Relaxed structures from a DFT study of cyclo[C(CH(CH3)2)CHCH2C(CH3)CHCH] adsorbed on Ru(10-11)

They can include metastable forms and reference structures, such as a clean host or a free molecule. Learned potentials proposed many of the starting structures, and made any amorphous part.

A slab (C10H15Ru96), relaxed in rev-vdW-DF2 with the first 48 atoms held:
121
Lattice="12.7002 0 0 -2.2867 12.4927 0 0 0 25" pbc="T T F"
Ru -0.196 1.928 6
Ru 6.154 1.928 6
Ru 1.54 4.01 6
Ru 7.89 4.01 6
Ru 3.275 6.092 6
Ru 9.625 6.092 6
Ru -1.339 8.174 6
Ru 5.011 8.174 6
Ru 0.396 10.256 6
Ru 6.746 10.256 6
Ru 2.132 12.338 6
Ru 8.482 12.338 6
Ru 2.401 1.528 6.343
Ru 8.751 1.528 6.343
Ru 4.136 3.61 6.343
Ru 10.486 3.61 6.343
Ru -0.478 5.692 6.343
Ru 5.872 5.692 6.343
Ru 1.257 7.774 6.343
Ru 7.607 7.774 6.343
Ru 2.993 9.856 6.343
Ru 9.343 9.856 6.343
Ru -1.622 11.938 6.343
Ru 4.728 11.938 6.343
Ru 4.419 1.61 8.058
Ru 10.769 1.61 8.058
Ru -0.196 3.692 8.058
Ru 6.154 3.692 8.058
Ru 1.54 5.774 8.058
Ru 7.89 5.774 8.058
Ru 3.275 7.856 8.058
Ru 9.625 7.856 8.058
Ru -1.339 9.939 8.058
Ru 5.011 9.939 8.058
Ru 0.396 12.021 8.058
Ru 6.746 12.021 8.058
Ru 0.665 1.21 8.401
Ru 7.015 1.21 8.401
Ru 2.401 3.292 8.401
Ru 8.751 3.292 8.401
Ru 4.136 5.374 8.401
Ru 10.486 5.374 8.401
Ru -0.478 7.456 8.401
Ru 5.872 7.456 8.401
Ru 1.257 9.539 8.401
Ru 7.607 9.539 8.401
Ru 2.993 11.621 8.401
Ru 9.343 11.621 8.401
Ru 9.032 1.292 10.147
Ru 4.412 3.383 10.147
Ru -0.207 5.47 10.149
Ru 3.26 9.628 10.149
Ru 9.62 9.628 10.149
Ru -1.347 11.707 10.148
Ru 2.677 1.297 10.153
Ru 10.763 3.378 10.157
Ru 6.149 5.454 10.155
Ru 1.537 7.541 10.151
Ru 7.883 7.545 10.157
Ru 5.005 11.709 10.156
Ru 5.267 0.915 10.495
Ru 11.625 0.897 10.478
Ru 0.662 2.978 10.482
Ru 7 2.969 10.472
Ru 2.419 5.052 10.49
Ru 8.734 5.065 10.485
Ru 4.147 7.117 10.491
Ru 10.474 7.143 10.489
Ru -0.486 9.227 10.476
Ru 5.866 9.228 10.479
Ru 1.252 11.31 10.485
Ru 7.601 11.307 10.478
Ru 7.327 0.938 12.134
Ru 0.952 0.954 12.138
Ru 2.679 3.023 12.144
Ru 9.072 3.029 12.134
Ru 10.796 5.111 12.141
Ru -0.185 7.209 12.145
Ru 6.173 7.244 12.138
Ru 1.555 9.292 12.145
Ru 7.912 9.304 12.141
Ru 3.304 11.367 12.144
Ru 9.642 11.373 12.143
Ru 4.445 5.129 12.187
Ru 3.52 0.539 12.431
Ru 9.893 0.573 12.427
Ru 11.631 2.658 12.43
Ru 0.659 4.753 12.414
Ru 2.38 6.832 12.414
Ru 8.775 6.856 12.437
Ru 4.117 8.909 12.418
Ru 10.486 8.927 12.424
Ru -0.497 10.987 12.421
Ru 5.867 10.985 12.432
Ru 5.295 2.608 12.532
Ru 7.121 4.761 12.501
C 4.538 4.878 14.33
H 4.057 0.706 14.466
C 7.157 3.764 14.527
H 2.595 2.913 14.611
C 5.999 2.881 14.623
C 4.676 3.415 14.564
H 3.542 5.24 14.631
C 7.024 5.186 14.627
H 8.279 6.985 14.608
H 8.136 3.309 14.718
H 5.558 6.777 14.664
H 6.168 1.885 15.043
H 9.143 5.45 15.037
C 5.647 5.713 14.966
C 8.192 5.993 15.133
C 3.5 2.71 15.237
C 3.644 1.199 15.385
H 2.682 0.73 15.627
H 5.529 5.704 16.077
H 4.368 0.935 16.174
H 8.056 6.273 16.196
C 3.232 3.326 16.624
H 3.015 4.401 16.561
H 2.37 2.834 17.097
H 4.108 3.186 17.278

A slab (C10H15Ru96), relaxed in rev-vdW-DF2 with the first 48 atoms held:
121
Lattice="12.7002 0 0 -2.2867 12.4927 0 0 0 25" pbc="T T F"
Ru -0.196 1.928 6
Ru 6.154 1.928 6
Ru 1.54 4.01 6
Ru 7.89 4.01 6
Ru 3.275 6.092 6
Ru 9.625 6.092 6
Ru -1.339 8.174 6
Ru 5.011 8.174 6
Ru 0.396 10.256 6
Ru 6.746 10.256 6
Ru 2.132 12.338 6
Ru 8.482 12.338 6
Ru 2.401 1.528 6.343
Ru 8.751 1.528 6.343
Ru 4.136 3.61 6.343
Ru 10.486 3.61 6.343
Ru -0.478 5.692 6.343
Ru 5.872 5.692 6.343
Ru 1.257 7.774 6.343
Ru 7.607 7.774 6.343
Ru 2.993 9.856 6.343
Ru 9.343 9.856 6.343
Ru -1.622 11.938 6.343
Ru 4.728 11.938 6.343
Ru 4.419 1.61 8.058
Ru 10.769 1.61 8.058
Ru -0.196 3.692 8.058
Ru 6.154 3.692 8.058
Ru 1.54 5.774 8.058
Ru 7.89 5.774 8.058
Ru 3.275 7.856 8.058
Ru 9.625 7.856 8.058
Ru -1.339 9.939 8.058
Ru 5.011 9.939 8.058
Ru 0.396 12.021 8.058
Ru 6.746 12.021 8.058
Ru 0.665 1.21 8.401
Ru 7.015 1.21 8.401
Ru 2.401 3.292 8.401
Ru 8.751 3.292 8.401
Ru 4.136 5.374 8.401
Ru 10.486 5.374 8.401
Ru -0.478 7.456 8.401
Ru 5.872 7.456 8.401
Ru 1.257 9.539 8.401
Ru 7.607 9.539 8.401
Ru 2.993 11.621 8.401
Ru 9.343 11.621 8.401
Ru 10.756 3.386 10.146
Ru 7.883 7.55 10.146
Ru 2.674 1.3 10.157
Ru 9.025 1.3 10.152
Ru 4.403 3.379 10.155
Ru -0.205 5.463 10.155
Ru 6.142 5.471 10.158
Ru 1.523 7.543 10.153
Ru 3.269 9.625 10.152
Ru 9.613 9.627 10.15
Ru -1.354 11.716 10.158
Ru 5.01 11.702 10.153
Ru 5.27 0.901 10.472
Ru 11.629 0.91 10.497
Ru 0.657 2.987 10.491
Ru 6.99 2.979 10.483
Ru 2.398 5.045 10.493
Ru 8.738 5.061 10.472
Ru 4.113 7.143 10.493
Ru 10.485 7.14 10.473
Ru -0.486 9.237 10.467
Ru 5.864 9.222 10.479
Ru 1.249 11.319 10.481
Ru 7.605 11.314 10.482
Ru 7.326 0.946 12.139
Ru 9.036 3.039 12.138
Ru 4.46 5.134 12.138
Ru 10.735 5.144 12.137
Ru -0.196 7.234 12.134
Ru 6.177 7.213 12.145
Ru 1.559 9.293 12.135
Ru 7.904 9.288 12.141
Ru 3.312 11.359 12.138
Ru 9.639 11.371 12.146
Ru 0.972 0.93 12.172
Ru 2.717 3.025 12.239
Ru 3.578 0.509 12.422
Ru 9.879 0.58 12.426
Ru 11.568 2.647 12.44
Ru 5.334 2.66 12.422
Ru 7.024 4.754 12.427
Ru 8.74 6.835 12.427
Ru 2.407 6.855 12.444
Ru 4.13 8.913 12.428
Ru 10.469 8.916 12.418
Ru -0.486 10.959 12.424
Ru 5.868 10.983 12.433
Ru 0.659 4.769 12.55
C 1.502 2.519 14.12
C 0.3 3.364 14.208
H 1.345 1.44 14.345
C 2.822 3.049 14.396
H 12.051 2.827 14.492
C 1.695 5.332 14.476
H -0.503 7.402 14.522
C 0.372 4.759 14.634
H 3.842 4.952 14.557
H 3.726 1.074 14.707
H 4.879 2.446 14.847
H 10.986 5.17 14.787
H 1.779 6.389 14.79
C 2.888 4.484 14.883
C 3.831 2.13 15.043
C -0.792 5.397 15.37
C -0.673 6.91 15.504
H 11.099 7.335 15.913
H 2.935 4.479 15.998
H 3.709 2.118 16.144
H 0.158 7.197 16.168
H 11.6 3.661 16.681
C 11.758 4.746 16.756
H 10.899 5.179 17.291
H -0.039 4.92 17.363

A slab (C10H15Ru96), relaxed in rev-vdW-DF2 with the first 48 atoms held:
121
Lattice="12.7002 0 0 -2.2867 12.4927 0 0 0 25" pbc="T T F"
Ru -0.196 1.928 6
Ru 6.154 1.928 6
Ru 1.54 4.01 6
Ru 7.89 4.01 6
Ru 3.275 6.092 6
Ru 9.625 6.092 6
Ru -1.339 8.174 6
Ru 5.011 8.174 6
Ru 0.396 10.256 6
Ru 6.746 10.256 6
Ru 2.132 12.338 6
Ru 8.482 12.338 6
Ru 2.401 1.528 6.343
Ru 8.751 1.528 6.343
Ru 4.136 3.61 6.343
Ru 10.486 3.61 6.343
Ru -0.478 5.692 6.343
Ru 5.872 5.692 6.343
Ru 1.257 7.774 6.343
Ru 7.607 7.774 6.343
Ru 2.993 9.856 6.343
Ru 9.343 9.856 6.343
Ru -1.622 11.938 6.343
Ru 4.728 11.938 6.343
Ru 4.419 1.61 8.058
Ru 10.769 1.61 8.058
Ru -0.196 3.692 8.058
Ru 6.154 3.692 8.058
Ru 1.54 5.774 8.058
Ru 7.89 5.774 8.058
Ru 3.275 7.856 8.058
Ru 9.625 7.856 8.058
Ru -1.339 9.939 8.058
Ru 5.011 9.939 8.058
Ru 0.396 12.021 8.058
Ru 6.746 12.021 8.058
Ru 0.665 1.21 8.401
Ru 7.015 1.21 8.401
Ru 2.401 3.292 8.401
Ru 8.751 3.292 8.401
Ru 4.136 5.374 8.401
Ru 10.486 5.374 8.401
Ru -0.478 7.456 8.401
Ru 5.872 7.456 8.401
Ru 1.257 9.539 8.401
Ru 7.607 9.539 8.401
Ru 2.993 11.621 8.401
Ru 9.343 11.621 8.401
Ru 9.029 1.298 10.149
Ru 10.761 3.377 10.145
Ru -0.202 5.461 10.15
Ru 1.526 7.549 10.142
Ru 3.248 9.637 10.119
Ru 9.618 9.633 10.147
Ru -1.342 11.706 10.149
Ru 2.671 1.298 10.152
Ru 4.415 3.381 10.158
Ru 6.149 5.462 10.154
Ru 7.886 7.541 10.154
Ru 5.005 11.706 10.152
Ru 5.276 0.893 10.488
Ru 11.623 0.898 10.474
Ru 0.661 2.98 10.484
Ru 7.008 2.978 10.48
Ru 2.392 5.08 10.497
Ru 8.743 5.06 10.476
Ru 10.488 7.144 10.484
Ru 4.119 7.163 10.509
Ru -0.453 9.21 10.502
Ru 5.851 9.224 10.484
Ru 1.261 11.288 10.492
Ru 7.598 11.305 10.48
Ru 0.964 0.964 12.146
Ru 7.321 0.968 12.141
Ru 2.714 3.037 12.144
Ru 9.052 3.038 12.144
Ru 4.454 5.112 12.145
Ru 10.765 5.111 12.13
Ru 6.196 7.198 12.14
Ru 7.92 9.279 12.138
Ru 3.308 11.404 12.142
Ru 9.642 11.371 12.142
Ru -0.206 7.18 12.153
Ru 1.565 9.258 12.183
Ru 3.53 0.579 12.422
Ru 9.891 0.586 12.424
Ru 5.278 2.659 12.433
Ru 11.611 2.656 12.418
Ru 0.639 4.691 12.426
Ru 7.017 4.741 12.43
Ru 8.749 6.823 12.431
Ru 10.476 8.923 12.418
Ru -0.497 11.003 12.415
Ru 5.902 11.014 12.416
Ru 4.217 8.92 12.506
Ru 2.422 6.739 12.557
H -0.379 7.175 14.26
C 1.874 8.915 14.332
C 3.193 9.533 14.432
H 0.862 4.831 14.534
C 1.76 7.463 14.563
H 3.209 10.618 14.615
C 2.961 6.695 14.7
C 4.393 8.788 14.673
H 1.042 9.537 14.685
H 5.124 6.761 14.816
H 5.67 10.549 14.861
C 0.407 6.947 15.048
H 2.852 5.672 15.07
C 4.248 7.355 15.138
H 6.517 8.987 15.076
C 0.364 5.45 15.325
C 5.574 9.52 15.268
H -0.671 5.096 15.425
H -0.248 8.769 16.104
H 0.912 5.202 16.249
H 4.276 7.348 16.255
C -0.076 7.702 16.3
H 5.453 9.624 16.364
H -1.023 7.271 16.656
H 0.67 7.614 17.106

A slab (C10H15Ru96), relaxed in rev-vdW-DF2 with the first 48 atoms held:
121
Lattice="12.7002 0 0 -2.2867 12.4927 0 0 0 25" pbc="T T F"
Ru -0.196 1.928 6
Ru 6.154 1.928 6
Ru 1.54 4.01 6
Ru 7.89 4.01 6
Ru 3.275 6.092 6
Ru 9.625 6.092 6
Ru -1.339 8.174 6
Ru 5.011 8.174 6
Ru 0.396 10.256 6
Ru 6.746 10.256 6
Ru 2.132 12.338 6
Ru 8.482 12.338 6
Ru 2.401 1.528 6.343
Ru 8.751 1.528 6.343
Ru 4.136 3.61 6.343
Ru 10.486 3.61 6.343
Ru -0.478 5.692 6.343
Ru 5.872 5.692 6.343
Ru 1.257 7.774 6.343
Ru 7.607 7.774 6.343
Ru 2.993 9.856 6.343
Ru 9.343 9.856 6.343
Ru -1.622 11.938 6.343
Ru 4.728 11.938 6.343
Ru 4.419 1.61 8.058
Ru 10.769 1.61 8.058
Ru -0.196 3.692 8.058
Ru 6.154 3.692 8.058
Ru 1.54 5.774 8.058
Ru 7.89 5.774 8.058
Ru 3.275 7.856 8.058
Ru 9.625 7.856 8.058
Ru -1.339 9.939 8.058
Ru 5.011 9.939 8.058
Ru 0.396 12.021 8.058
Ru 6.746 12.021 8.058
Ru 0.665 1.21 8.401
Ru 7.015 1.21 8.401
Ru 2.401 3.292 8.401
Ru 8.751 3.292 8.401
Ru 4.136 5.374 8.401
Ru 10.486 5.374 8.401
Ru -0.478 7.456 8.401
Ru 5.872 7.456 8.401
Ru 1.257 9.539 8.401
Ru 7.607 9.539 8.401
Ru 2.993 11.621 8.401
Ru 9.343 11.621 8.401
Ru 2.662 1.311 10.105
Ru 9.615 9.631 10.143
Ru -1.358 11.72 10.116
Ru 5.01 11.709 10.146
Ru 9.034 1.303 10.153
Ru 4.408 3.377 10.158
Ru 10.769 3.378 10.151
Ru -0.204 5.458 10.15
Ru 6.147 5.462 10.154
Ru 1.532 7.55 10.159
Ru 7.885 7.54 10.152
Ru 3.256 9.632 10.167
Ru 5.26 0.886 10.491
Ru 11.625 0.896 10.474
Ru 0.673 2.976 10.473
Ru 7.007 2.983 10.48
Ru 2.398 5.075 10.491
Ru 8.747 5.058 10.479
Ru 10.479 7.146 10.476
Ru 4.124 7.162 10.501
Ru -0.468 9.242 10.494
Ru 5.85 9.228 10.487
Ru 1.245 11.312 10.508
Ru 7.598 11.301 10.484
Ru 0.962 0.97 12.125
Ru 7.349 0.969 12.121
Ru 2.712 3.009 12.134
Ru 9.065 3.04 12.144
Ru 4.45 5.113 12.148
Ru 10.793 5.115 12.142
Ru -0.198 7.178 12.128
Ru 6.188 7.193 12.148
Ru 7.918 9.275 12.145
Ru 3.305 11.405 12.143
Ru 9.645 11.362 12.137
Ru 1.569 9.261 12.216
Ru 9.904 0.584 12.427
Ru 5.298 2.662 12.441
Ru 11.632 2.659 12.426
Ru 0.658 4.721 12.419
Ru 7.017 4.749 12.422
Ru 2.4 6.762 12.441
Ru 8.746 6.822 12.427
Ru 10.463 8.894 12.412
Ru 5.925 11.004 12.416
Ru 4.196 8.898 12.462
Ru -0.536 10.989 12.475
Ru 3.532 0.565 12.56
C 0.627 10.164 14.286
C 3.226 11.391 14.27
C 1.798 9.286 14.35
H 4.005 9.334 14.432
C 0.736 11.617 14.423
H 5.149 2.717 14.478
C 2.038 12.267 14.467
H 2.348 7.194 14.727
H -0.301 9.718 14.67
H 4.144 11.851 14.671
C 3.093 9.957 14.751
H 6.466 1.512 14.884
H 0.589 7.537 14.858
C 1.59 7.954 15.043
H -0.064 12.103 14.99
C 5.514 1.949 15.219
C 4.43 0.912 15.499
H 3.457 1.436 15.505
H 3.213 9.894 15.86
H 5.727 2.561 16.11
H 1.729 8.056 16.139
C 4.646 0.292 16.894
H 3.347 12.303 16.96
H 1.592 12.028 17.117
H 4.596 1.068 17.672
